Relaxed structures from a DFT study of an O vacancy holding one H in amorphous InGaZnO4 of low density (5.24 g/cm³)

They can include metastable forms and reference structures, such as a clean host or a free molecule. Learned potentials proposed many of the starting structures, and made any amorphous part.

A periodic cell (Ga24HIn24O95Zn24, charge +1), relaxed in r2SCAN:
168
Lattice="13.4327 0 0 0 13.4327 0 0 0 13.4327" pbc="T T T"
O 3.072 0.31 0.073
O 3.765 6.273 0.154
O 1.758 2.876 0.386
Zn 7.208 12.459 0.459
Ga 3.439 2.058 0.608
Zn 7.369 3.837 0.583
In 5.701 7.004 0.759
O 13.245 5.192 0.874
O 9.891 8.372 0.918
In 1.502 9.958 0.862
In 9.631 6.348 0.978
O 12.804 9.621 0.967
Ga 8.44 9.409 1.295
In 4.217 12.635 1.44
O 3.296 10.696 1.504
Ga 0.994 4.02 1.644
In 13.038 7.266 1.585
O 7.19 8.115 1.728
O 8.341 5.098 1.784
Zn 2.935 6.635 1.868
O 4.266 1.394 2.082
O 6.447 13.103 2.13
O 6.998 2.818 2.204
O 1.519 7.942 2.156
O 11.234 6.127 2.49
O 2.217 4.955 2.614
Ga 5.99 1.453 2.708
O 13.164 3.108 2.655
Zn 11.631 4.242 2.653
O 4.674 7.341 2.715
Ga 12.506 10.154 2.724
O 8.469 10.588 2.673
O 5.622 10.315 2.88
O 0.846 10.659 3.041
Ga 6.068 8.556 3.13
O 10.145 3.308 3.303
Ga 3.827 10.519 3.271
O 12.389 8.363 3.364
In 8.123 4.002 3.537
O 3.495 12.376 3.515
O 11.278 11.14 3.584
In 6.971 11.737 3.646
Zn 1.375 8.854 3.861
Ga 11.003 7.28 3.993
O 9.322 7.985 4.026
Zn 1.483 12.243 4.047
O 0.109 0.22 4.063
Ga 0.041 2.069 4.146
In 9.617 10.095 4.38
O 5.941 1.082 4.497
Zn 2.229 4.569 4.464
O 3.341 9.262 4.484
Zn 11.931 12.686 4.592
O 1.684 2.674 4.726
O 6.992 5.255 4.695
Ga 10.282 2.234 4.764
O 6.299 8.166 4.885
O 10.352 0.389 4.982
Zn 7.864 6.964 5.006
Zn 4.433 13.246 5.007
In 4.359 7.384 5.126
O 8.477 2.618 5.186
O 8.393 11.609 5.231
O 12.063 2.594 5.319
O 5.674 11.807 5.357
O 3.97 5.359 5.5
O 11.484 6.781 5.692
O 1 8.726 5.685
Ga 6.991 1.777 5.846
O 2.063 11.746 5.863
O 1.168 5.325 5.976
Zn 1.939 1.416 6.09
Zn 5.9 4.831 6.204
In 0.042 7.039 6.175
O 10.294 9.555 6.274
O 12.312 11.823 6.355
O 3.679 0.752 6.513
Ga 7.065 11.947 6.505
Ga 9.544 0.178 6.606
In 2.672 9.836 6.569
O 7.689 0.326 6.796
O 5.885 2.898 6.797
O 8.518 6.724 6.772
Zn 10.129 7.715 6.913
O 3.696 8.06 7.01
O 0.497 0.901 7.173
In 2.758 4.599 7.183
Ga 11.025 10.894 7.226
In 0.641 12.19 7.305
O 10.163 1.794 7.441
In 12.357 2.228 7.365
Ga 4.232 2.345 7.442
O 10.021 12.336 7.864
O 5.907 5.568 8.077
O 7.101 11.243 8.128
O 13.006 7.529 8.215
O 1.126 10.147 8.157
O 3.925 11.035 8.222
Zn 3.562 12.99 8.212
O 12.97 3.878 8.54
In 7.47 7.071 8.483
O 2.304 5.884 8.758
O 11.529 10.01 8.784
In 4.132 7.372 8.938
O 9.463 7.989 8.914
Ga 13.194 9.21 8.945
O 4.107 1.31 8.966
Ga 9.244 2.123 9.01
Zn 5.651 10.257 8.987
O 1.746 12.658 9.03
O 5.984 8.347 9.06
Zn 6.902 4.268 9.184
In 0.088 5.789 9.17
Zn 8.352 12.149 9.174
O 12.199 1.511 9.406
O 7.54 2.516 9.474
Zn 10.97 13.313 9.62
H 4.708 4.535 9.737
Zn 0.381 0.42 9.789
In 2.478 10.681 9.799
O 9.12 0.411 9.901
Ga 10.098 9.447 9.863
Ga 11.974 3.33 10.086
O 8.225 5.591 10.06
O 10.149 3.195 10.202
O 12.496 12.392 10.164
O 5.225 3.987 10.347
O 11.723 5.439 10.284
O 3.29 8.837 10.285
O 9.191 10.923 10.418
In 10.011 6.595 10.535
Zn 2.419 5.288 10.67
O 0.209 9.541 10.717
In 4.248 2.12 10.829
O 6.031 11.045 10.751
O 4.006 6.398 10.942
O 2.48 3.399 10.982
O 0.763 6.141 11.164
O 3.265 12.077 11.222
O 5.684 0.649 11.305
O 10.601 8.443 11.29
In 7.703 1.229 11.364
O 1.175 0.917 11.508
Zn 8.953 4.183 11.458
Ga 5.069 12.37 11.532
O 12.92 3.405 11.719
Zn 0.609 7.979 11.836
In 12.699 11.174 11.758
Ga 1.14 2.678 12.024
Ga 3.64 8.004 11.991
Ga 9.222 11.407 12.196
In 4.746 4.886 12.318
In 12.427 5.407 12.346
Ga 2.008 12.915 12.298
Zn 6.183 10.039 12.391
O 8.008 2.909 12.47
O 10.156 5.514 12.531
O 8.422 13.036 12.561
O 10.911 10.966 12.74
O 4.536 2.868 12.833
O 5.251 8.476 12.756
O 2.112 8.578 12.84
O 0.918 11.598 12.92
O 12.503 7.419 13.002
Zn 11.235 8.993 13.089
O 6.515 5.403 13.182
O 7.961 10.445 13.255
O 5.438 11.893 13.298

A periodic cell (Ga24HIn24O95Zn24, charge +1), relaxed in HSE06:
168
Lattice="13.4327 0 0 0 13.4327 0 0 0 13.4327" pbc="T T T"
O 3.057 0.3 0.099
O 3.742 6.299 0.115
O 1.766 2.873 0.385
Zn 7.204 12.447 0.466
Ga 3.443 2.049 0.601
Zn 7.371 3.824 0.579
In 5.684 7.015 0.744
O 13.244 5.18 0.867
O 9.862 8.345 0.909
O 12.807 9.634 0.947
In 1.501 9.958 0.866
In 9.653 6.329 0.976
Ga 8.422 9.39 1.292
In 4.208 12.63 1.448
O 3.282 10.702 1.523
Ga 0.989 4.009 1.638
In 13.043 7.249 1.583
O 7.167 8.109 1.726
O 8.382 5.067 1.767
Zn 2.93 6.627 1.857
O 4.289 1.383 2.061
O 6.453 13.083 2.147
O 7.008 2.8 2.202
O 1.502 7.927 2.154
O 11.241 6.113 2.494
O 13.164 3.095 2.644
Zn 11.623 4.218 2.633
O 2.21 4.947 2.602
Ga 6.002 1.437 2.704
O 4.665 7.329 2.669
Ga 12.501 10.149 2.699
O 8.468 10.567 2.667
O 5.611 10.293 2.902
O 0.837 10.65 3.033
Ga 6.037 8.528 3.121
O 10.147 3.271 3.278
O 12.382 8.358 3.331
Ga 3.823 10.518 3.285
In 8.138 3.979 3.516
O 3.497 12.373 3.519
O 11.279 11.124 3.572
In 6.971 11.703 3.639
Zn 1.359 8.856 3.853
O 0.098 0.214 4.036
Ga 11.015 7.277 3.989
O 9.34 7.985 4.037
Zn 1.478 12.243 4.03
Ga 0.037 2.056 4.136
In 9.625 10.089 4.369
O 5.938 1.107 4.494
Zn 2.22 4.572 4.455
O 3.333 9.251 4.489
Zn 11.927 12.673 4.586
Ga 10.289 2.219 4.746
O 1.671 2.68 4.708
O 7.042 5.227 4.69
O 6.271 8.13 4.87
O 10.358 0.384 4.997
Zn 7.864 6.957 5.002
Zn 4.449 13.26 5.004
O 8.495 2.608 5.175
In 4.345 7.41 5.18
O 8.385 11.575 5.208
O 12.061 2.586 5.314
O 5.694 11.827 5.348
O 3.986 5.392 5.516
O 11.498 6.793 5.689
O 0.994 8.701 5.68
Ga 7.009 1.774 5.831
O 2.04 11.723 5.854
O 1.186 5.343 5.973
Zn 1.95 1.473 6.107
Zn 5.937 4.823 6.199
In 0.041 7.031 6.192
O 10.302 9.573 6.263
O 12.321 11.825 6.366
O 3.676 0.767 6.509
Ga 7.087 11.949 6.489
Ga 9.565 0.201 6.626
In 2.621 9.831 6.568
O 7.711 0.322 6.772
O 5.903 2.887 6.783
O 8.502 6.765 6.777
Zn 10.118 7.737 6.904
O 3.669 8.091 7.04
O 0.484 0.917 7.133
In 2.772 4.626 7.178
Ga 11.032 10.898 7.227
In 0.648 12.218 7.288
In 12.362 2.244 7.36
Ga 4.253 2.356 7.428
O 10.176 1.804 7.463
O 10.036 12.344 7.865
O 5.964 5.542 8.072
O 7.112 11.263 8.116
O 13.034 7.537 8.224
O 1.125 10.162 8.185
O 3.931 11.059 8.223
Zn 3.564 13.018 8.21
O 12.95 3.898 8.531
In 7.465 7.066 8.491
O 2.291 5.888 8.749
O 11.518 10.001 8.781
O 9.454 7.984 8.926
O 4.12 1.341 8.962
Ga 9.258 2.121 9.031
In 4.096 7.428 8.97
O 5.97 8.342 9.034
Ga 13.191 9.222 8.963
Zn 5.671 10.271 8.974
O 1.738 12.676 9.009
Zn 6.937 4.268 9.211
In 0.075 5.798 9.18
Zn 8.382 12.14 9.167
O 12.22 1.518 9.395
O 7.56 2.51 9.496
Zn 10.985 13.331 9.641
H 4.753 4.568 9.74
Zn 0.379 0.408 9.822
In 2.512 10.713 9.779
O 9.13 0.413 9.914
Ga 10.096 9.438 9.871
Ga 11.99 3.328 10.082
O 8.24 5.598 10.081
O 10.173 3.189 10.209
O 12.488 12.404 10.226
O 11.721 5.45 10.291
O 3.259 8.858 10.312
O 5.237 4.012 10.363
O 9.182 10.908 10.427
In 10.012 6.593 10.536
Zn 2.411 5.286 10.649
O 0.133 9.526 10.745
In 4.269 2.145 10.815
O 5.998 11.054 10.754
O 3.991 6.407 10.929
O 2.49 3.398 10.983
O 0.756 6.142 11.158
O 3.253 12.105 11.217
O 5.683 0.661 11.303
O 10.57 8.428 11.299
In 7.706 1.223 11.371
O 1.17 0.919 11.531
Zn 8.999 4.164 11.483
Ga 5.059 12.387 11.538
O 12.938 3.415 11.707
Zn 0.593 7.98 11.848
In 12.694 11.172 11.796
Ga 1.152 2.681 12.026
Ga 3.62 7.992 12.016
Ga 9.213 11.399 12.201
In 4.725 4.894 12.319
In 12.433 5.405 12.342
Ga 2.001 12.918 12.315
Zn 6.173 10.043 12.383
O 8.026 2.892 12.472
O 10.178 5.505 12.538
O 8.413 13.027 12.56
O 5.243 8.474 12.744
O 10.899 10.954 12.74
O 4.515 2.878 12.821
O 2.096 8.585 12.849
O 0.919 11.598 12.929
O 12.493 7.403 13.021
Zn 11.215 8.975 13.094
O 6.468 5.387 13.219
O 7.95 10.438 13.259
O 5.424 11.913 13.302
